Relaxed structures from a DFT study of W(C2H4)F5 adsorbed on W(110)

They can include metastable forms and reference structures, such as a clean host or a free molecule. Learned potentials proposed many of the starting structures, and made any amorphous part.

A slab (C2F5H4W65), relaxed in rev-vdW-DF2 with the first 32 atoms held:
76
Lattice="10.9878 0 0 -3.6626 10.3594 0 0 0 25" pbc="T T F"
W 0 0 6
W 2.747 0 6
W 5.494 0 6
W 8.241 0 6
W -0.916 2.59 6
W 1.831 2.59 6
W 4.578 2.59 6
W 7.325 2.59 6
W -1.831 5.18 6
W 0.916 5.18 6
W 3.663 5.18 6
W 6.41 5.18 6
W -2.747 7.769 6
W 0 7.769 6
W 2.747 7.769 6
W 5.494 7.769 6
W 0.916 1.295 8.243
W 3.663 1.295 8.243
W 6.41 1.295 8.243
W 9.156 1.295 8.243
W 0 3.885 8.243
W 2.747 3.885 8.243
W 5.494 3.885 8.243
W 8.241 3.885 8.243
W -0.916 6.475 8.243
W 1.831 6.475 8.243
W 4.578 6.475 8.243
W 7.325 6.475 8.243
W -1.831 9.064 8.243
W 0.916 9.064 8.243
W 3.663 9.064 8.243
W 6.41 9.064 8.243
W 5.495 0.001 10.491
W 8.235 0.01 10.489
W 10.975 0.013 10.481
W 1.823 2.591 10.491
W 4.558 2.576 10.464
W 7.304 2.598 10.507
W 10.053 2.606 10.496
W 0.93 5.169 10.489
W 3.686 5.171 10.512
W 6.417 5.186 10.501
W 9.147 5.186 10.499
W -2.74 7.782 10.476
W 0.012 7.763 10.481
W 2.771 7.761 10.488
W 5.508 7.765 10.497
W -0.94 10.335 10.459
W 3.63 1.24 12.611
W 0.907 1.317 12.644
W -0.875 6.497 12.621
W 0.937 9.033 12.64
W -1.83 9.083 12.613
W 3.656 9.078 12.646
W 6.405 9.121 12.63
W 6.393 1.276 12.689
W 9.137 1.315 12.657
W 0.029 3.894 12.656
W 2.717 3.927 12.712
W 1.86 6.475 12.653
W 7.364 6.528 12.702
W 5.476 3.847 12.768
W 8.27 3.919 12.759
W 4.588 6.502 12.758
C 4.77 2.03 14.387
H 3.908 1.278 14.612
C 4.268 3.446 14.574
H 3.102 3.454 14.637
F 4.87 6.273 14.828
F 7.398 6.698 14.844
F 8.434 4.416 14.889
W 6.477 4.928 14.978
H 5.548 1.713 15.102
H 4.451 3.896 15.577
F 6.638 3.251 15.85
F 6.002 5.445 16.785

A slab (C2F5H4W65), relaxed in rev-vdW-DF2 with the first 32 atoms held:
76
Lattice="10.9878 0 0 -3.6626 10.3594 0 0 0 25" pbc="T T F"
W 0 0 6
W 2.747 0 6
W 5.494 0 6
W 8.241 0 6
W -0.916 2.59 6
W 1.831 2.59 6
W 4.578 2.59 6
W 7.325 2.59 6
W -1.831 5.18 6
W 0.916 5.18 6
W 3.663 5.18 6
W 6.41 5.18 6
W -2.747 7.769 6
W 0 7.769 6
W 2.747 7.769 6
W 5.494 7.769 6
W 0.916 1.295 8.243
W 3.663 1.295 8.243
W 6.41 1.295 8.243
W 9.156 1.295 8.243
W 0 3.885 8.243
W 2.747 3.885 8.243
W 5.494 3.885 8.243
W 8.241 3.885 8.243
W -0.916 6.475 8.243
W 1.831 6.475 8.243
W 4.578 6.475 8.243
W 7.325 6.475 8.243
W -1.831 9.064 8.243
W 0.916 9.064 8.243
W 3.663 9.064 8.243
W 6.41 9.064 8.243
W 5.514 0.014 10.464
W -0.903 2.576 10.481
W 1.837 2.579 10.489
W 4.577 2.589 10.491
W 7.349 2.615 10.459
W 0.902 5.184 10.497
W 3.639 5.188 10.488
W 6.398 5.187 10.481
W 9.15 5.168 10.475
W -2.738 7.764 10.499
W -0.008 7.763 10.501
W 2.724 7.779 10.513
W 5.48 7.78 10.489
W -3.643 10.344 10.496
W -0.894 10.351 10.507
W 4.587 10.358 10.491
W 6.442 1.35 12.611
W 9.166 1.273 12.643
W 0.005 3.828 12.63
W 2.753 3.871 12.646
W 5.473 3.916 12.64
W 8.24 3.867 12.612
W 7.284 6.452 12.621
W 0.935 1.275 12.657
W 3.679 1.314 12.689
W -0.954 6.421 12.703
W 4.55 6.474 12.654
W 3.693 9.023 12.712
W 6.381 9.055 12.656
W 1.822 6.448 12.758
W -1.861 9.031 12.759
W 0.934 9.102 12.769
C 5.303 0.561 14.387
H 6.163 1.315 14.611
C 2.145 9.505 14.572
H 3.311 9.498 14.637
F -0.99 6.252 14.845
F 1.541 6.676 14.827
F -2.024 8.534 14.889
W -0.067 8.021 14.978
H 4.526 0.875 15.104
H 1.963 9.054 15.575
F -0.227 9.697 15.849
F 0.415 7.506 16.783

A slab (C2F5H4W65), relaxed in rev-vdW-DF2 with the first 32 atoms held:
76
Lattice="10.9878 0 0 -3.6626 10.3594 0 0 0 25" pbc="T T F"
W 0 0 6
W 2.747 0 6
W 5.494 0 6
W 8.241 0 6
W -0.916 2.59 6
W 1.831 2.59 6
W 4.578 2.59 6
W 7.325 2.59 6
W -1.831 5.18 6
W 0.916 5.18 6
W 3.663 5.18 6
W 6.41 5.18 6
W -2.747 7.769 6
W 0 7.769 6
W 2.747 7.769 6
W 5.494 7.769 6
W 0.916 1.295 8.243
W 3.663 1.295 8.243
W 6.41 1.295 8.243
W 9.156 1.295 8.243
W 0 3.885 8.243
W 2.747 3.885 8.243
W 5.494 3.885 8.243
W 8.241 3.885 8.243
W -0.916 6.475 8.243
W 1.831 6.475 8.243
W 4.578 6.475 8.243
W 7.325 6.475 8.243
W -1.831 9.064 8.243
W 0.916 9.064 8.243
W 3.663 9.064 8.243
W 6.41 9.064 8.243
W 2.727 0.02 10.498
W -0.907 2.579 10.508
W 1.831 2.626 10.467
W 4.581 2.586 10.486
W 7.338 2.576 10.49
W -1.814 5.168 10.491
W 0.923 5.2 10.469
W 3.684 5.186 10.478
W 6.421 5.167 10.485
W -0.024 7.784 10.484
W 2.741 7.771 10.486
W 5.489 7.757 10.481
W 8.229 7.778 10.495
W 4.589 10.347 10.5
W 1.826 10.357 10.483
W 7.319 10.352 10.508
W 6.404 1.279 12.645
W 2.777 3.871 12.646
W 8.225 3.871 12.644
W 7.319 6.436 12.627
W -0.915 6.459 12.64
W 1.812 6.51 12.63
W 4.568 6.452 12.631
W 3.628 9.037 12.638
W 0.903 9.065 12.646
W 0.939 1.317 12.723
W 3.674 1.291 12.656
W 9.091 1.274 12.736
W 0.014 3.919 12.746
W 5.494 3.867 12.661
W -1.83 9.042 12.738
W 6.387 9.002 12.726
H -0.653 3.236 14.48
C 1.488 3.842 14.549
C 0.437 2.777 14.62
H 2.511 3.361 14.695
F 9.434 1.044 14.784
F -2.077 8.924 14.912
F 6.418 9.004 14.863
W 0.413 0.18 14.966
H 1.392 4.67 15.265
F 2.054 0.807 15.701
H 0.212 2.451 15.655
F -0.204 0.625 16.75

A slab (C2F5H4W65), relaxed in rev-vdW-DF2 with the first 32 atoms held:
76
Lattice="10.9878 0 0 -3.6626 10.3594 0 0 0 25" pbc="T T F"
W 0 0 6
W 2.747 0 6
W 5.494 0 6
W 8.241 0 6
W -0.916 2.59 6
W 1.831 2.59 6
W 4.578 2.59 6
W 7.325 2.59 6
W -1.831 5.18 6
W 0.916 5.18 6
W 3.663 5.18 6
W 6.41 5.18 6
W -2.747 7.769 6
W 0 7.769 6
W 2.747 7.769 6
W 5.494 7.769 6
W 0.916 1.295 8.243
W 3.663 1.295 8.243
W 6.41 1.295 8.243
W 9.156 1.295 8.243
W 0 3.885 8.243
W 2.747 3.885 8.243
W 5.494 3.885 8.243
W 8.241 3.885 8.243
W -0.916 6.475 8.243
W 1.831 6.475 8.243
W 4.578 6.475 8.243
W 7.325 6.475 8.243
W -1.831 9.064 8.243
W 0.916 9.064 8.243
W 3.663 9.064 8.243
W 6.41 9.064 8.243
W 2.735 0.006 10.49
W 5.488 0.006 10.487
W 1.824 2.589 10.5
W 4.562 2.606 10.489
W 7.313 2.595 10.482
W 10.06 2.554 10.45
W -1.824 5.169 10.481
W 0.916 5.187 10.504
W 3.649 5.192 10.495
W 6.412 5.182 10.485
W -2.722 7.756 10.498
W 0.011 7.756 10.507
W 2.755 7.781 10.479
W 5.504 7.769 10.486
W -3.651 10.345 10.487
W 4.573 10.354 10.494
W 3.66 1.322 12.643
W 9.119 1.265 12.602
W -0.072 3.848 12.612
W 5.491 3.897 12.647
W 8.205 3.864 12.644
W 4.618 6.502 12.634
W 7.352 6.467 12.646
W -1.831 9.097 12.646
W 0.923 9.108 12.633
W 3.676 9.078 12.643
W 0.943 1.294 12.717
W 6.392 1.305 12.658
W 2.779 3.914 12.735
W 1.88 6.54 12.733
W 6.422 9.056 12.654
W -0.884 6.451 12.787
F 0.438 2.518 14.463
F 1.877 6.501 14.849
F 2.476 4.06 14.864
W 0.599 4.898 14.897
F -0.629 6.58 14.909
F -1.095 4.266 15.532
H 2.031 3.558 17.122
C 1.031 3.988 17.17
H 0.198 3.297 17.296
C 0.852 5.346 17.27
H 1.705 6.026 17.313
H -0.128 5.774 17.492
